Relaxed structures from a DFT study of S at the Σ9 (221)[1-10] symmetric tilt grain boundary in fcc Ir

They can include metastable forms and reference structures, such as a clean host or a free molecule. Learned potentials proposed many of the starting structures, and made any amorphous part.

A periodic cell (Ir151S), relaxed in r2SCAN with the first 24 atoms held:
152
Lattice="5.4376 8.1564 0 -5.4376 8.1564 0 0 0 24.9579" pbc="T T T"
Ir -3.399 6.175 0.545
Ir -0.68 6.175 0.545
Ir 2.039 6.175 0.545
Ir -0.68 14.331 0.545
Ir -4.758 8.354 1.165
Ir -2.039 8.355 1.165
Ir 0.68 8.355 1.165
Ir 3.399 8.355 1.165
Ir -0.68 2.534 1.722
Ir -3.399 10.689 1.722
Ir -0.68 10.69 1.722
Ir 2.039 10.69 1.722
Ir -2.039 6.612 23.236
Ir 0.68 6.612 23.236
Ir 3.399 6.612 23.236
Ir 0.68 14.768 23.236
Ir -0.68 4.277 23.792
Ir 2.039 4.277 23.792
Ir -0.68 12.433 23.792
Ir 2.039 12.433 23.792
Ir 0.68 2.096 24.413
Ir -2.039 10.253 24.413
Ir 0.68 10.253 24.413
Ir 3.399 10.253 24.413
Ir -2.04 4.75 2.399
Ir 0.679 4.753 2.4
Ir -2.04 12.906 2.399
Ir 0.679 12.91 2.401
Ir -3.397 7.016 3.055
Ir -0.681 7.017 3.056
Ir 2.039 7.014 3.052
Ir -0.679 15.172 3.052
Ir 0.681 1.133 3.671
Ir -2.039 9.291 3.692
Ir 0.678 9.289 3.671
Ir 3.399 9.288 3.675
Ir -0.679 3.385 4.301
Ir 2.038 3.386 4.3
Ir -0.68 11.543 4.3
Ir 2.037 11.542 4.302
Ir -2.04 5.649 4.969
Ir 3.397 5.649 4.973
Ir 0.68 5.651 4.967
Ir 0.678 13.807 4.967
Ir -3.407 7.929 5.607
Ir -0.671 7.93 5.606
Ir 2.04 7.936 5.594
Ir 4.758 7.936 5.594
Ir 0.682 2.024 6.232
Ir -2.038 10.181 6.234
Ir 0.677 10.18 6.232
Ir 3.398 10.178 6.235
Ir -0.679 4.267 6.869
Ir 2.045 4.264 6.881
Ir -0.686 12.421 6.881
Ir 2.038 12.423 6.87
Ir 3.4 6.543 7.498
Ir -2.037 6.564 7.488
Ir 0.68 6.552 7.494
Ir 0.682 14.709 7.495
Ir -3.395 8.828 8.173
Ir -0.682 8.827 8.172
Ir 2.038 8.816 8.166
Ir 4.759 8.818 8.167
Ir 0.698 2.918 8.794
Ir -2.04 11.078 8.849
Ir 0.661 11.075 8.794
Ir 3.398 11.066 8.79
Ir -3.391 5.202 9.398
Ir -0.687 5.201 9.397
Ir 2.039 5.187 9.406
Ir -0.678 13.343 9.407
Ir 3.399 7.431 10.046
Ir -4.756 7.45 10.072
Ir 0.677 7.449 10.07
Ir -2.039 7.461 10.058
Ir -0.675 1.506 10.757
Ir -3.414 9.684 10.757
Ir -0.663 9.68 10.761
Ir 2.036 9.661 10.757
Ir 0.613 3.824 11.253
Ir -2.04 3.871 11.296
Ir 0.745 11.98 11.252
Ir -3.391 6.038 11.924
Ir -0.688 6.038 11.923
Ir 1.988 6.046 11.922
Ir -0.627 14.204 11.923
S -2.037 12.472 12.355
Ir 0.68 2 13.02
Ir -2.038 10.236 12.968
Ir 0.681 10.157 13.02
Ir 3.399 10.151 13.023
Ir -3.392 7.984 13.619
Ir -0.687 7.983 13.619
Ir 2.032 7.98 13.631
Ir 4.766 7.98 13.633
Ir 3.396 5.633 14.224
Ir -2.04 5.651 14.201
Ir 0.64 5.668 14.237
Ir 0.717 13.822 14.238
Ir -0.688 3.416 14.882
Ir 2.009 3.401 14.93
Ir -0.651 11.558 14.93
Ir 2.045 11.571 14.883
Ir 0.682 1.149 15.529
Ir -2.04 9.305 15.528
Ir 0.677 9.306 15.529
Ir 3.398 9.299 15.531
Ir -3.399 7.038 16.164
Ir -0.679 7.039 16.163
Ir 2.039 7.027 16.161
Ir -0.68 15.184 16.161
Ir -2.04 4.776 16.788
Ir 0.673 4.775 16.793
Ir -2.039 12.925 16.807
Ir 0.685 12.931 16.794
Ir -0.683 2.5 17.454
Ir -3.401 10.659 17.466
Ir -0.677 10.658 17.466
Ir 2.042 10.656 17.454
Ir -4.755 8.38 18.09
Ir -2.039 8.381 18.073
Ir 0.676 8.381 18.091
Ir 3.398 8.376 18.083
Ir -3.396 6.132 18.722
Ir -0.682 6.131 18.722
Ir 2.037 6.131 18.72
Ir -0.678 14.287 18.721
Ir -2.04 3.882 19.357
Ir 0.677 3.882 19.359
Ir -2.039 12.039 19.359
Ir 0.682 12.039 19.36
Ir -0.681 1.596 19.985
Ir -3.4 9.753 19.989
Ir -0.679 9.753 19.988
Ir 2.04 9.753 19.985
Ir -4.758 7.484 20.657
Ir -2.039 7.488 20.656
Ir 0.679 7.484 20.657
Ir 3.398 7.481 20.653
Ir -3.399 5.227 21.279
Ir -0.681 5.227 21.279
Ir 2.038 5.226 21.281
Ir -0.68 13.382 21.282
Ir 0.68 2.949 21.904
Ir -2.039 11.105 21.902
Ir 0.68 11.105 21.904
Ir 3.399 11.107 21.904
Ir -3.398 8.838 22.56
Ir -0.679 8.839 22.56
Ir 2.041 8.841 22.555
Ir 4.758 8.84 22.555

A periodic cell (Ir152S), relaxed in r2SCAN with the first 24 atoms held:
153
Lattice="5.4376 8.1564 0 -5.4376 8.1564 0 0 0 24.9579" pbc="T T T"
Ir -3.399 6.175 0.545
Ir -0.68 6.175 0.545
Ir 2.039 6.175 0.545
Ir -0.68 14.331 0.545
Ir -4.758 8.354 1.165
Ir -2.039 8.355 1.165
Ir 0.68 8.355 1.165
Ir 3.399 8.355 1.165
Ir -0.68 2.534 1.722
Ir -3.399 10.689 1.722
Ir -0.68 10.69 1.722
Ir 2.039 10.69 1.722
Ir -2.039 6.612 23.236
Ir 0.68 6.612 23.236
Ir 3.399 6.612 23.236
Ir 0.68 14.768 23.236
Ir -0.68 4.277 23.792
Ir 2.039 4.277 23.792
Ir -0.68 12.433 23.792
Ir 2.039 12.433 23.792
Ir 0.68 2.096 24.413
Ir -2.039 10.253 24.413
Ir 0.68 10.253 24.413
Ir 3.399 10.253 24.413
Ir -2.038 4.755 2.391
Ir 0.68 4.755 2.399
Ir -2.041 12.911 2.391
Ir 0.679 12.911 2.388
Ir -3.398 7.019 3.045
Ir -0.679 7.019 3.048
Ir 2.039 7.02 3.048
Ir -0.679 15.176 3.045
Ir 0.679 1.137 3.666
Ir -2.038 9.292 3.665
Ir 0.68 9.292 3.665
Ir 3.397 9.293 3.665
Ir -0.68 3.39 4.293
Ir 2.039 3.39 4.293
Ir -0.682 11.543 4.288
Ir 2.04 11.543 4.288
Ir 0.679 13.803 4.929
Ir -2.042 5.658 4.955
Ir 0.679 5.659 4.963
Ir 3.399 5.658 4.955
Ir -3.4 7.94 5.582
Ir -0.679 7.942 5.588
Ir 2.038 7.942 5.588
Ir 4.759 7.941 5.583
Ir 0.68 2.033 6.218
Ir -2.04 10.181 6.224
Ir 0.679 10.183 6.22
Ir 3.399 10.182 6.224
Ir -0.674 12.435 6.841
Ir 2.032 12.435 6.841
Ir -0.684 4.28 6.854
Ir 2.042 4.281 6.855
Ir -2.039 6.559 7.477
Ir 0.68 6.562 7.484
Ir 3.399 6.56 7.477
Ir 0.679 14.701 7.451
Ir -3.397 8.815 8.131
Ir 4.755 8.816 8.131
Ir -0.679 8.824 8.16
Ir 2.037 8.824 8.161
Ir 0.68 2.939 8.752
Ir -2.028 11.085 8.756
Ir 0.68 11.071 8.77
Ir 3.388 11.084 8.756
Ir -3.397 5.189 9.384
Ir -0.684 5.209 9.397
Ir 2.043 5.21 9.398
Ir -0.684 13.345 9.383
Ir -4.757 7.394 10.027
Ir -2.013 7.449 10.049
Ir 3.372 7.45 10.049
Ir 0.68 7.466 10.075
Ir -0.723 1.603 10.692
Ir -3.356 9.759 10.688
Ir -0.678 9.677 10.754
Ir 2.037 9.679 10.754
Ir -2.036 3.845 11.265
Ir 0.679 3.926 11.261
Ir -2.044 12.001 11.265
Ir 0.677 11.995 11.273
Ir -0.688 6.051 11.937
Ir 2.045 6.051 11.937
Ir -3.367 5.953 11.955
S -4.759 8.371 12.01
Ir -0.714 14.111 11.954
Ir 0.681 10.143 13.03
Ir 0.682 2.221 13.074
Ir -2.012 10.167 13.052
Ir 3.373 10.168 13.053
Ir -3.341 7.927 13.715
Ir 4.699 7.927 13.716
Ir -0.673 7.965 13.656
Ir 2.031 7.965 13.656
Ir -2.036 5.634 14.239
Ir 0.678 5.641 14.228
Ir 3.393 5.634 14.239
Ir 0.678 13.779 14.239
Ir -0.697 3.412 14.921
Ir 2.056 3.412 14.921
Ir -0.68 11.559 14.909
Ir 2.039 11.559 14.908
Ir 0.679 1.148 15.605
Ir -2.042 9.296 15.563
Ir 0.679 9.298 15.556
Ir 3.401 9.296 15.563
Ir -3.402 7.015 16.211
Ir -0.677 7.024 16.181
Ir 2.036 7.023 16.181
Ir -0.677 15.171 16.211
Ir -2.044 4.767 16.815
Ir 0.679 4.772 16.813
Ir -2.035 12.924 16.815
Ir 0.68 12.917 16.808
Ir -0.685 2.499 17.48
Ir -3.394 10.655 17.479
Ir -0.676 10.653 17.481
Ir 2.035 10.652 17.481
Ir -4.758 8.362 18.114
Ir -2.037 8.366 18.107
Ir 0.679 8.371 18.102
Ir 3.396 8.366 18.108
Ir -0.681 6.121 18.736
Ir 2.04 6.121 18.736
Ir -3.399 6.119 18.754
Ir -0.679 14.276 18.754
Ir -2.039 3.875 19.375
Ir 0.68 3.874 19.371
Ir -2.039 12.032 19.375
Ir 0.68 12.032 19.377
Ir -0.681 1.591 20
Ir -3.398 9.746 20.001
Ir -0.68 9.745 20
Ir 2.039 9.746 20
Ir -4.758 7.481 20.67
Ir -2.037 7.479 20.669
Ir 0.68 7.479 20.665
Ir 3.396 7.478 20.669
Ir -3.398 5.222 21.295
Ir -0.679 5.221 21.29
Ir 2.038 5.221 21.29
Ir -0.681 13.378 21.295
Ir 0.68 2.947 21.91
Ir -2.038 11.102 21.911
Ir 0.68 11.103 21.912
Ir 3.398 11.103 21.911
Ir -3.398 8.838 22.566
Ir -0.678 8.837 22.565
Ir 2.039 8.838 22.565
Ir 4.759 8.838 22.565

A periodic cell (Ir152S), relaxed in r2SCAN with the first 24 atoms held:
153
Lattice="5.4376 8.1564 0 -5.4376 8.1564 0 0 0 24.9579" pbc="T T T"
Ir -3.399 6.175 0.545
Ir -0.68 6.175 0.545
Ir 2.039 6.175 0.545
Ir -0.68 14.331 0.545
Ir -4.758 8.354 1.165
Ir -2.039 8.355 1.165
Ir 0.68 8.355 1.165
Ir 3.399 8.355 1.165
Ir -0.68 2.534 1.722
Ir -3.399 10.689 1.722
Ir -0.68 10.69 1.722
Ir 2.039 10.69 1.722
Ir -2.039 6.612 23.236
Ir 0.68 6.612 23.236
Ir 3.399 6.612 23.236
Ir 0.68 14.768 23.236
Ir -0.68 4.277 23.792
Ir 2.039 4.277 23.792
Ir -0.68 12.433 23.792
Ir 2.039 12.433 23.792
Ir 0.68 2.096 24.413
Ir -2.039 10.253 24.413
Ir 0.68 10.253 24.413
Ir 3.399 10.253 24.413
Ir -2.04 4.755 2.395
Ir 0.679 4.755 2.385
Ir -2.039 12.911 2.384
Ir 0.681 12.912 2.395
Ir -3.398 7.02 3.046
Ir -0.68 7.02 3.045
Ir 2.039 7.02 3.044
Ir -0.679 15.176 3.045
Ir 0.68 1.137 3.663
Ir -2.04 9.293 3.663
Ir 0.679 9.294 3.665
Ir 3.399 9.294 3.664
Ir -0.68 3.389 4.288
Ir 2.039 3.392 4.287
Ir -0.68 11.546 4.287
Ir 2.04 11.547 4.293
Ir 0.679 5.654 4.936
Ir 3.398 5.654 4.936
Ir -2.039 5.659 4.959
Ir 0.678 13.815 4.958
Ir -3.398 7.942 5.585
Ir -0.681 7.941 5.582
Ir 2.039 7.938 5.58
Ir 4.761 7.941 5.581
Ir 0.681 2.023 6.219
Ir -2.04 10.18 6.219
Ir 0.677 10.19 6.216
Ir 3.403 10.189 6.216
Ir -0.673 4.285 6.843
Ir -0.688 12.441 6.842
Ir 2.039 4.273 6.851
Ir 2.039 12.438 6.855
Ir 0.687 6.546 7.456
Ir 3.392 6.546 7.457
Ir -2.042 6.559 7.479
Ir 0.684 14.714 7.479
Ir -0.688 8.829 8.143
Ir 2.039 8.83 8.103
Ir 4.766 8.829 8.142
Ir -3.399 8.822 8.156
Ir 0.666 11.098 8.749
Ir 0.68 2.917 8.757
Ir -2.038 11.074 8.757
Ir 3.413 11.097 8.751
Ir -3.398 5.203 9.402
Ir -0.679 5.202 9.398
Ir 2.038 5.171 9.396
Ir -0.68 13.358 9.398
Ir 0.575 7.436 9.994
Ir 3.504 7.434 9.993
Ir -4.735 7.458 10.073
Ir -2.061 7.46 10.075
Ir -0.649 1.536 10.74
Ir -0.71 9.694 10.742
Ir 2.038 9.871 10.675
Ir -3.398 9.671 10.761
Ir 0.644 3.802 11.251
Ir -2.03 3.881 11.286
Ir -2.005 11.958 11.252
Ir 0.67 12.036 11.286
S 2.04 7.874 11.578
Ir -3.399 6.048 11.938
Ir -0.675 6.009 11.957
Ir -0.684 14.165 11.957
Ir 2.038 5.729 12.149
Ir 0.68 1.974 13.038
Ir -2.038 10.131 13.039
Ir 0.657 10.199 13.058
Ir 3.423 10.199 13.056
Ir -3.4 7.955 13.66
Ir -0.695 7.952 13.682
Ir 2.038 7.963 13.745
Ir 4.77 7.952 13.682
Ir -2.048 5.641 14.237
Ir 0.686 13.798 14.238
Ir 0.631 5.636 14.306
Ir 3.444 5.636 14.307
Ir -0.683 3.398 14.904
Ir 2.038 3.397 14.906
Ir -0.679 11.555 14.904
Ir 2.038 11.558 14.905
Ir 0.683 1.14 15.564
Ir -2.045 9.297 15.564
Ir 0.672 9.306 15.577
Ir 3.404 9.306 15.576
Ir -3.399 7.027 16.187
Ir -0.685 7.03 16.195
Ir 2.038 7.005 16.223
Ir -0.675 15.185 16.195
Ir -2.042 4.765 16.811
Ir 0.676 4.755 16.819
Ir -2.037 12.911 16.82
Ir 0.682 12.921 16.811
Ir -0.68 2.494 17.483
Ir -3.4 10.652 17.48
Ir -0.681 10.651 17.483
Ir 2.038 10.652 17.477
Ir -4.755 8.37 18.112
Ir -2.044 8.37 18.111
Ir 0.678 8.364 18.111
Ir 3.399 8.364 18.11
Ir -3.399 6.119 18.737
Ir -0.68 6.12 18.742
Ir -0.681 14.276 18.741
Ir 2.039 6.114 18.768
Ir -2.039 3.874 19.372
Ir 0.68 3.872 19.38
Ir -2.039 12.029 19.381
Ir 0.68 12.031 19.373
Ir -0.68 1.589 20.002
Ir -3.399 9.749 20.005
Ir -0.68 9.746 20.002
Ir 2.039 9.745 19.999
Ir -4.758 7.478 20.667
Ir -2.04 7.478 20.668
Ir 0.678 7.478 20.671
Ir 3.4 7.478 20.671
Ir -3.399 5.221 21.29
Ir -0.682 5.22 21.294
Ir 2.038 5.22 21.297
Ir -0.679 13.377 21.294
Ir 0.68 2.944 21.916
Ir -2.039 11.101 21.916
Ir 0.68 11.102 21.911
Ir 3.399 11.102 21.91
Ir -3.398 8.836 22.567
Ir -0.679 8.837 22.566
Ir 2.04 8.838 22.566
Ir 4.758 8.837 22.566

A periodic cell (Ir151S), relaxed in r2SCAN with the first 24 atoms held:
152
Lattice="5.4376 8.1564 0 -5.4376 8.1564 0 0 0 24.9579" pbc="T T T"
Ir -3.399 6.175 0.545
Ir -0.68 6.175 0.545
Ir 2.039 6.175 0.545
Ir -0.68 14.331 0.545
Ir -4.758 8.354 1.165
Ir -2.039 8.355 1.165
Ir 0.68 8.355 1.165
Ir 3.399 8.355 1.165
Ir -0.68 2.534 1.722
Ir -3.399 10.689 1.722
Ir -0.68 10.69 1.722
Ir 2.039 10.69 1.722
Ir -2.039 6.612 23.236
Ir 0.68 6.612 23.236
Ir 3.399 6.612 23.236
Ir 0.68 14.768 23.236
Ir -0.68 4.277 23.792
Ir 2.039 4.277 23.792
Ir -0.68 12.433 23.792
Ir 2.039 12.433 23.792
Ir 0.68 2.096 24.413
Ir -2.039 10.253 24.413
Ir 0.68 10.253 24.413
Ir 3.399 10.253 24.413
Ir -2.039 4.757 2.401
Ir 0.679 4.757 2.401
Ir -2.038 12.912 2.4
Ir 0.678 12.912 2.401
Ir -3.399 7.02 3.053
Ir -0.68 7.022 3.068
Ir 2.041 7.02 3.053
Ir -0.679 15.18 3.052
Ir 0.681 1.14 3.674
Ir -2.04 9.297 3.672
Ir 0.68 9.296 3.673
Ir 3.397 9.297 3.674
Ir -0.68 3.391 4.299
Ir 2.04 3.393 4.297
Ir 2.037 11.55 4.298
Ir -0.68 11.551 4.308
Ir -2.047 5.657 4.97
Ir 0.686 5.657 4.97
Ir 3.399 5.664 4.971
Ir 0.678 13.821 4.971
Ir -3.4 7.949 5.599
Ir -0.679 7.947 5.593
Ir 2.04 7.95 5.599
Ir 4.758 7.948 5.597
Ir 0.682 2.035 6.236
Ir -2.038 10.196 6.239
Ir 0.679 10.195 6.239
Ir 3.397 10.193 6.237
Ir -0.679 4.287 6.865
Ir 2.036 4.29 6.864
Ir -0.68 12.437 6.875
Ir 2.041 12.446 6.865
Ir -2.031 6.569 7.497
Ir 0.673 6.568 7.498
Ir 3.398 6.57 7.498
Ir 0.682 14.726 7.498
Ir -0.68 8.853 8.145
Ir -3.381 8.845 8.178
Ir 2.021 8.844 8.178
Ir 4.758 8.834 8.165
Ir 0.684 2.944 8.78
Ir -2.029 11.082 8.818
Ir 0.668 11.081 8.821
Ir 3.395 11.102 8.78
Ir -3.4 5.22 9.419
Ir -0.681 5.195 9.4
Ir 2.04 5.219 9.418
Ir -0.68 13.341 9.413
Ir -4.76 7.469 10.071
Ir -2.06 7.506 10.098
Ir 0.701 7.506 10.095
Ir 3.402 7.469 10.07
Ir -3.469 9.727 10.712
Ir 2.11 9.728 10.71
Ir -0.68 1.538 10.753
Ir -2.049 3.869 11.294
Ir 0.689 3.869 11.294
Ir -2.034 12.031 11.289
Ir 0.675 12.03 11.287
S -0.68 8.707 11.538
Ir -3.42 6.03 11.947
Ir 2.059 6.03 11.947
Ir -0.68 14.205 11.938
Ir -0.68 5.977 11.951
Ir 0.681 1.982 13.025
Ir 3.4 10.138 13.025
Ir -2.056 10.181 12.985
Ir 0.699 10.183 12.986
Ir 4.757 7.963 13.646
Ir -0.68 7.948 13.666
Ir -3.415 7.954 13.658
Ir 2.054 7.954 13.658
Ir -2.04 5.633 14.221
Ir 0.678 5.633 14.221
Ir 3.398 5.633 14.216
Ir 0.677 13.79 14.216
Ir -0.681 3.398 14.889
Ir 2.04 3.399 14.875
Ir -0.681 11.556 14.872
Ir 2.037 11.555 14.876
Ir 0.678 1.139 15.541
Ir -2.042 9.29 15.54
Ir 0.681 9.292 15.54
Ir 3.397 9.295 15.541
Ir -3.399 7.019 16.168
Ir -0.681 7.005 16.181
Ir 2.038 7.019 16.168
Ir -0.68 15.175 16.165
Ir -2.042 4.757 16.785
Ir 0.682 4.756 16.785
Ir -2.038 12.917 16.786
Ir 0.678 12.917 16.787
Ir -0.68 2.495 17.461
Ir -3.397 10.648 17.457
Ir 2.037 10.648 17.457
Ir -0.68 10.651 17.451
Ir -4.759 8.365 18.088
Ir -2.038 8.362 18.084
Ir 0.677 8.361 18.084
Ir 3.397 8.364 18.088
Ir -3.397 6.117 18.722
Ir -0.68 6.11 18.745
Ir 2.037 6.116 18.722
Ir -0.68 14.272 18.721
Ir -2.041 3.87 19.359
Ir 0.681 3.87 19.359
Ir -2.039 12.028 19.358
Ir 0.679 12.028 19.357
Ir -0.68 1.587 19.985
Ir -3.399 9.745 19.986
Ir -0.68 9.744 19.983
Ir 2.039 9.744 19.986
Ir -4.759 7.476 20.655
Ir -2.041 7.476 20.656
Ir 0.681 7.477 20.655
Ir 3.398 7.476 20.655
Ir -3.4 5.219 21.283
Ir -0.68 5.219 21.282
Ir 2.04 5.22 21.284
Ir -0.68 13.375 21.28
Ir 0.68 2.944 21.905
Ir -2.039 11.101 21.902
Ir 0.68 11.101 21.902
Ir 3.399 11.1 21.905
Ir -3.398 8.837 22.555
Ir -0.679 8.837 22.555
Ir 2.04 8.836 22.555
Ir 4.758 8.835 22.556

A periodic cell (Ir151S), relaxed in r2SCAN with the first 24 atoms held:
152
Lattice="5.4376 8.1564 0 -5.4376 8.1564 0 0 0 24.9579" pbc="T T T"
Ir -3.399 6.175 0.545
Ir -0.68 6.175 0.545
Ir 2.039 6.175 0.545
Ir -0.68 14.331 0.545
Ir -4.758 8.354 1.165
Ir -2.039 8.355 1.165
Ir 0.68 8.355 1.165
Ir 3.399 8.355 1.165
Ir -0.68 2.534 1.722
Ir -3.399 10.689 1.722
Ir -0.68 10.69 1.722
Ir 2.039 10.69 1.722
Ir -2.039 6.612 23.236
Ir 0.68 6.612 23.236
Ir 3.399 6.612 23.236
Ir 0.68 14.768 23.236
Ir -0.68 4.277 23.792
Ir 2.039 4.277 23.792
Ir -0.68 12.433 23.792
Ir 2.039 12.433 23.792
Ir 0.68 2.096 24.413
Ir -2.039 10.253 24.413
Ir 0.68 10.253 24.413
Ir 3.399 10.253 24.413
Ir -2.039 4.759 2.4
Ir 0.679 4.759 2.401
Ir -2.038 12.916 2.402
Ir 0.678 12.917 2.402
Ir -3.398 7.025 3.054
Ir -0.679 7.026 3.053
Ir 2.039 7.026 3.054
Ir -0.68 15.184 3.051
Ir 0.68 1.147 3.675
Ir -2.038 9.303 3.675
Ir 0.679 9.303 3.675
Ir 3.398 9.303 3.674
Ir -0.68 3.403 4.303
Ir 2.037 3.402 4.302
Ir -0.679 11.564 4.318
Ir 2.041 11.559 4.301
Ir -2.04 5.672 4.971
Ir 0.679 5.672 4.971
Ir 3.397 5.675 4.969
Ir 0.68 13.831 4.968
Ir -3.396 7.957 5.6
Ir -0.679 7.957 5.601
Ir 2.039 7.957 5.599
Ir 4.759 7.953 5.599
Ir 0.682 2.045 6.236
Ir -2.035 10.206 6.231
Ir 0.677 10.204 6.232
Ir 3.397 10.202 6.235
Ir -0.68 4.297 6.868
Ir 2.04 4.297 6.872
Ir -0.68 12.455 6.872
Ir 2.036 12.453 6.871
Ir -2.039 6.576 7.5
Ir 0.682 6.576 7.501
Ir 3.398 6.582 7.5
Ir 0.682 14.739 7.5
Ir 4.758 8.858 8.149
Ir -0.678 8.846 8.173
Ir -3.385 8.86 8.159
Ir 2.03 8.857 8.16
Ir 0.681 2.952 8.79
Ir -2.035 11.11 8.802
Ir 0.676 11.109 8.799
Ir 3.397 11.108 8.79
Ir -3.415 5.214 9.441
Ir -0.68 5.222 9.419
Ir 2.055 5.216 9.442
Ir -0.68 13.346 9.419
Ir -4.716 7.507 10.074
Ir -2.038 7.486 10.064
Ir 0.679 7.487 10.066
Ir 3.361 7.501 10.079
Ir -0.681 1.595 10.715
Ir -3.39 9.735 10.749
Ir 2.031 9.731 10.749
Ir -0.68 9.719 10.755
Ir -2.031 3.873 11.311
Ir 0.671 3.873 11.311
Ir -2.045 12.042 11.321
Ir 0.685 12.033 11.315
S -0.667 14.928 11.729
Ir -3.363 6.042 11.94
Ir 1.996 6.043 11.941
Ir -0.682 6.069 11.933
Ir 0.677 1.959 13.022
Ir -2.038 10.117 13.026
Ir 0.678 10.117 13.026
Ir 3.399 10.116 13.023
Ir -3.401 7.93 13.659
Ir -0.682 7.944 13.66
Ir 2.04 7.929 13.658
Ir 4.756 7.908 13.665
Ir -2.041 5.598 14.203
Ir 0.675 5.598 14.204
Ir 3.382 5.6 14.225
Ir 0.692 13.76 14.233
Ir -0.682 3.376 14.885
Ir 2.034 3.376 14.88
Ir -0.682 11.548 14.87
Ir 2.038 11.533 14.881
Ir 0.675 1.121 15.548
Ir -2.039 9.279 15.542
Ir 0.677 9.277 15.541
Ir 3.402 9.277 15.548
Ir -3.4 7 16.166
Ir -0.681 7 16.161
Ir 2.039 7 16.165
Ir -0.681 15.132 16.151
Ir -2.039 4.742 16.79
Ir 0.678 4.742 16.789
Ir -2.042 12.893 16.794
Ir 0.681 12.892 16.795
Ir -0.681 2.476 17.459
Ir -3.4 10.632 17.459
Ir -0.681 10.632 17.455
Ir 2.039 10.633 17.459
Ir -4.761 8.346 18.085
Ir -2.042 8.348 18.082
Ir 0.68 8.349 18.082
Ir 3.399 8.345 18.086
Ir -3.399 6.104 18.723
Ir -0.68 6.104 18.721
Ir 2.038 6.104 18.723
Ir -0.68 14.261 18.728
Ir -2.037 3.861 19.36
Ir 0.678 3.861 19.361
Ir -2.039 12.017 19.356
Ir 0.68 12.017 19.357
Ir -0.681 1.575 19.985
Ir -3.399 9.733 19.985
Ir -0.68 9.733 19.986
Ir 2.038 9.733 19.985
Ir -4.759 7.467 20.655
Ir -2.04 7.467 20.654
Ir 0.679 7.467 20.655
Ir 3.397 7.467 20.656
Ir -3.399 5.212 21.283
Ir -0.68 5.212 21.282
Ir 2.038 5.212 21.282
Ir -0.681 13.368 21.281
Ir 0.68 2.939 21.903
Ir -2.041 11.096 21.902
Ir 0.681 11.096 21.902
Ir 3.398 11.095 21.903
Ir -3.398 8.832 22.556
Ir -0.679 8.834 22.554
Ir 2.039 8.833 22.557
Ir 4.759 8.833 22.556
